Relaxed surfaces of Au2Ta4N3 (P63/mmc)

Miller indices refer to the conventional cell with roughly a = 2.9 Å, c = 31.2 Å. A slab's termination, or an adsorbate's site, needn't be the most stable one. Unless it was free, the lattice is the bulk crystal's, which may come from another functional.

A (0001) slab with Au2 beyond the crystal's formula (Au6N6Ta8), relaxed in PBEsol:
20
Lattice="2.9323 0 0 -1.4662 2.5395 0 0 0 48.2704" pbc="T T F"
Au 1.466 0.846 7.562
Au 0 1.693 9.884
Ta 0 0 12.099
N 0 1.693 13.536
Ta 0 0 14.962
N 0 1.693 16.393
Ta 0 0 17.834
N 0 1.693 19.249
Ta 0 0 20.696
Au 0 1.693 22.931
Au 1.466 0.846 25.34
Ta 0 0 27.574
N 1.466 0.846 29.022
Ta 0 0 30.437
N 1.466 0.846 31.878
Ta 0 0 33.308
N 1.466 0.846 34.735
Ta 0 0 36.172
Au 1.466 0.846 38.387
Au 0 1.693 40.709
